Relaxed surfaces of Ce3Pd2O8 (I4/mmm)

Miller indices refer to the conventional cell with roughly a = 5.5 Å, c = 10.8 Å. A slab's termination, or an adsorbate's site, needn't be the most stable one. Unless it was free, the lattice is the bulk crystal's, which may come from another functional.

A (112) slab (9 Ce, 24 O and 6 Pd atoms), relaxed in r2SCAN:
39
Lattice="6.8844 0 0 0 7.7682 0 0 0 23.6439" pbc="T T F"
O 3.425 1.875 7.829
O 0.256 3.884 7.847
O 3.425 5.893 7.829
O 0.117 0 7.904
Pd 3.549 3.884 7.863
Ce 1.25 1.893 8.607
Ce 1.25 5.875 8.607
Ce 4.691 0 8.71
O 2.435 0 9.406
O 5.901 1.895 9.446
O 2.392 3.884 9.439
Pd 5.839 3.884 9.358
O 5.901 5.873 9.446
O 4.845 0 10.988
O 1.291 1.996 10.98
O 1.291 5.772 10.98
Pd 1.373 0 11.073
O 4.768 3.884 11.08
Ce 5.944 1.972 11.822
Ce 2.502 3.884 11.822
Ce 5.944 5.796 11.822
Pd 3.63 0 12.571
O 0.235 3.884 12.564
O 0.158 0 12.656
O 3.713 1.996 12.664
O 3.713 5.772 12.664
O 2.569 0 14.238
O 5.987 1.895 14.198
O 2.611 3.884 14.205
O 5.987 5.873 14.198
Pd 6.049 3.884 14.286
Ce 0.312 0 14.933
Ce 3.753 1.893 15.037
Ce 3.753 5.875 15.037
O 4.887 0 15.74
O 1.579 1.875 15.815
Pd 1.454 3.884 15.781
O 4.747 3.884 15.797
O 1.579 5.893 15.815

A (112) slab with H2O added as an adsorbate (9 Ce, 2 H, 25 O and 6 Pd atoms), relaxed in r2SCAN with the first 21 atoms held:
42
Lattice="6.8844 0 0 0 7.7682 0 0 0 23.6439" pbc="T T F"
O 3.425 1.875 6.579
O 0.256 3.884 6.597
Pd 3.549 3.884 6.613
O 3.425 5.893 6.579
O 0.117 0 6.654
Ce 1.25 1.893 7.357
Ce 1.25 5.875 7.357
Ce 4.691 0 7.46
Pd 5.839 3.884 8.108
O 2.435 0 8.156
O 5.901 1.895 8.196
O 2.392 3.884 8.189
O 5.901 5.873 8.196
O 4.845 0 9.738
O 1.291 1.996 9.73
O 1.291 5.772 9.73
Pd 1.373 0 9.823
O 4.768 3.884 9.83
Ce 5.944 1.972 10.572
Ce 2.502 3.884 10.572
Ce 5.944 5.796 10.572
Pd 3.628 0.002 11.311
O 0.232 3.885 11.309
O 3.707 1.996 11.405
O 3.702 5.776 11.408
O 0.158 7.764 11.403
O 5.982 1.892 12.945
O 5.972 5.875 12.946
O 2.563 0.012 12.972
O 2.663 3.883 12.997
Pd 6.046 3.884 13.017
Ce 0.322 7.755 13.678
Ce 3.738 1.886 13.776
Ce 3.734 5.883 13.776
O 4.858 0.007 14.495
O 1.577 5.92 14.523
O 1.582 1.849 14.589
Pd 1.449 3.881 14.551
O 4.833 3.881 14.629
H 6.034 3.852 15.613
O 0.056 3.82 16.109
H 0.141 2.916 16.436

A (112) slab with H2O added as an adsorbate (9 Ce, 2 H, 25 O and 6 Pd atoms), relaxed in r2SCAN with the first 21 atoms held:
42
Lattice="6.8844 0 0 0 7.7682 0 0 0 23.6439" pbc="T T F"
O 3.425 1.875 6.579
O 0.256 3.884 6.597
Pd 3.549 3.884 6.613
O 3.425 5.893 6.579
O 0.117 0 6.654
Ce 1.25 1.893 7.357
Ce 1.25 5.875 7.357
Ce 4.691 0 7.46
Pd 5.839 3.884 8.108
O 2.435 0 8.156
O 5.901 1.895 8.196
O 2.392 3.884 8.189
O 5.901 5.873 8.196
O 4.845 0 9.738
O 1.291 1.996 9.73
O 1.291 5.772 9.73
Pd 1.373 0 9.823
O 4.768 3.884 9.83
Ce 5.944 1.972 10.572
Ce 2.502 3.884 10.572
Ce 5.944 5.796 10.572
O 0.23 3.883 11.307
Pd 3.629 7.762 11.318
O 0.16 0.007 11.407
O 3.713 1.989 11.409
O 3.72 5.77 11.411
O 2.563 3.878 12.933
O 6.003 5.877 12.949
O 5.993 1.9 12.951
Pd 6.057 3.889 13.035
O 2.561 7.745 12.983
Ce 0.3 0.025 13.677
Ce 3.741 1.9 13.765
Ce 3.756 5.864 13.772
O 4.716 3.898 14.529
O 4.901 7.765 14.495
O 1.614 1.855 14.581
Pd 1.507 3.89 14.586
O 1.6 5.919 14.686
H 0.731 5.165 16.32
O 0.554 4.21 16.463
H 1.172 3.924 17.146

A (112) slab with NH3 added as an adsorbate (9 Ce, 3 H, 1 N, 24 O and 6 Pd atoms), relaxed in r2SCAN with the first 21 atoms held:
43
Lattice="6.8844 0 0 0 7.7682 0 0 0 23.6439" pbc="T T F"
O 3.425 1.875 6.579
O 0.256 3.884 6.597
Pd 3.549 3.884 6.613
O 3.425 5.893 6.579
O 0.117 0 6.654
Ce 1.25 1.893 7.357
Ce 1.25 5.875 7.357
Ce 4.691 0 7.46
Pd 5.839 3.884 8.108
O 2.435 0 8.156
O 5.901 1.895 8.196
O 2.392 3.884 8.189
O 5.901 5.873 8.196
O 4.845 0 9.738
O 1.291 1.996 9.73
O 1.291 5.772 9.73
Pd 1.373 0 9.823
O 4.768 3.884 9.83
Ce 5.944 1.972 10.572
Ce 2.502 3.884 10.572
Ce 5.944 5.796 10.572
Pd 3.628 0 11.31
O 0.227 3.884 11.315
O 0.157 0 11.404
O 3.709 1.992 11.402
O 3.709 5.777 11.402
O 5.98 1.894 12.949
O 5.98 5.875 12.949
O 2.558 0.001 12.971
O 2.635 3.884 12.957
Pd 6.044 3.884 13.03
Ce 0.308 0 13.675
Ce 3.729 1.898 13.761
Ce 3.73 5.871 13.761
O 4.875 -0.001 14.505
O 1.591 1.844 14.591
Pd 1.469 3.885 14.575
O 4.773 3.886 14.602
O 1.59 5.926 14.591
H 6.139 3.896 15.8
N 0.214 3.889 16.2
H 0.349 3.058 16.762
H 0.361 4.718 16.765

A (112) slab (9 Ce, 24 O and 6 Pd atoms), relaxed in HSE06+D4 with the first 21 atoms held:
39
Lattice="6.8844 0 0 0 7.7682 0 0 0 23.6439" pbc="T T F"
O 3.425 1.875 6.579
O 0.256 3.884 6.597
Pd 3.549 3.884 6.613
O 3.425 5.893 6.579
O 0.117 0 6.654
Ce 1.25 1.893 7.357
Ce 1.25 5.875 7.357
Ce 4.691 0 7.46
Pd 5.839 3.884 8.108
O 2.435 0 8.156
O 5.901 1.895 8.196
O 2.392 3.884 8.189
O 5.901 5.873 8.196
O 4.845 0 9.738
O 1.291 1.996 9.73
O 1.291 5.772 9.73
Pd 1.373 0 9.823
O 4.768 3.884 9.83
Ce 5.944 1.972 10.572
Ce 2.502 3.884 10.572
Ce 5.944 5.796 10.572
Pd 3.64 0 11.292
O 0.227 3.884 11.261
O 0.149 0 11.392
O 3.73 1.989 11.384
O 3.73 5.779 11.384
O 2.591 3.884 12.84
O 2.56 0 12.935
O 5.993 1.898 12.881
O 5.993 5.87 12.881
Pd 6.033 3.884 12.964
Ce 0.316 0 13.584
Ce 3.745 1.885 13.693
Ce 3.745 5.883 13.693
O 4.896 0 14.368
Pd 1.491 3.884 14.445
O 4.69 3.884 14.432
O 1.622 1.877 14.454
O 1.622 5.892 14.454

A (112) slab with H2O added as an adsorbate (9 Ce, 2 H, 25 O and 6 Pd atoms), relaxed in HSE06+D4 with the first 21 atoms held:
42
Lattice="6.8844 0 0 0 7.7682 0 0 0 23.6439" pbc="T T F"
O 3.425 1.875 6.579
O 0.256 3.884 6.597
Pd 3.549 3.884 6.613
O 3.425 5.893 6.579
O 0.117 0 6.654
Ce 1.25 1.893 7.357
Ce 1.25 5.875 7.357
Ce 4.691 0 7.46
Pd 5.839 3.884 8.108
O 2.435 0 8.156
O 5.901 1.895 8.196
O 2.392 3.884 8.189
O 5.901 5.873 8.196
O 4.845 0 9.738
O 1.291 1.996 9.73
O 1.291 5.772 9.73
Pd 1.373 0 9.823
O 4.768 3.884 9.83
Ce 5.944 1.972 10.572
Ce 2.502 3.884 10.572
Ce 5.944 5.796 10.572
Pd 3.636 0.005 11.277
O 0.224 3.886 11.258
O 3.718 1.992 11.372
O 3.716 5.784 11.375
O 0.148 7.762 11.389
O 2.54 0.014 12.901
O 5.977 1.892 12.876
O 2.663 3.888 12.888
Pd 6.023 3.881 12.944
O 5.968 5.872 12.879
Ce 0.35 7.75 13.575
Ce 3.728 1.881 13.686
Ce 3.723 5.896 13.679
O 4.817 0.005 14.383
Pd 1.465 3.887 14.445
O 1.599 5.93 14.397
O 1.615 1.854 14.461
O 4.795 3.874 14.528
H 6.033 3.86 15.499
O 0.057 3.838 15.972
H 0.138 2.962 16.36

A (112) slab with NH3 added as an adsorbate (9 Ce, 3 H, 1 N, 24 O and 6 Pd atoms), relaxed in HSE06+D4 with the first 21 atoms held:
43
Lattice="6.8844 0 0 0 7.7682 0 0 0 23.6439" pbc="T T F"
O 3.425 1.875 6.579
O 0.256 3.884 6.597
Pd 3.549 3.884 6.613
O 3.425 5.893 6.579
O 0.117 0 6.654
Ce 1.25 1.893 7.357
Ce 1.25 5.875 7.357
Ce 4.691 0 7.46
Pd 5.839 3.884 8.108
O 2.435 0 8.156
O 5.901 1.895 8.196
O 2.392 3.884 8.189
O 5.901 5.873 8.196
O 4.845 0 9.738
O 1.291 1.996 9.73
O 1.291 5.772 9.73
Pd 1.373 0 9.823
O 4.768 3.884 9.83
Ce 5.944 1.972 10.572
Ce 2.502 3.884 10.572
Ce 5.944 5.796 10.572
Pd 3.638 0 11.281
O 0.22 3.884 11.266
O 0.146 0 11.39
O 3.723 1.986 11.373
O 3.723 5.783 11.373
O 2.552 0 12.916
O 5.976 1.897 12.88
O 2.641 3.884 12.851
O 5.976 5.871 12.88
Pd 6.022 3.884 12.957
Ce 0.319 0 13.581
Ce 3.722 1.888 13.67
Ce 3.723 5.88 13.67
O 4.88 -0.001 14.39
O 1.615 1.842 14.465
Pd 1.483 3.885 14.468
O 4.735 3.885 14.5
O 1.614 5.927 14.465
H 6.131 3.885 15.651
N 0.206 3.885 16.052
H 0.337 3.058 16.62
H 0.337 4.712 16.619
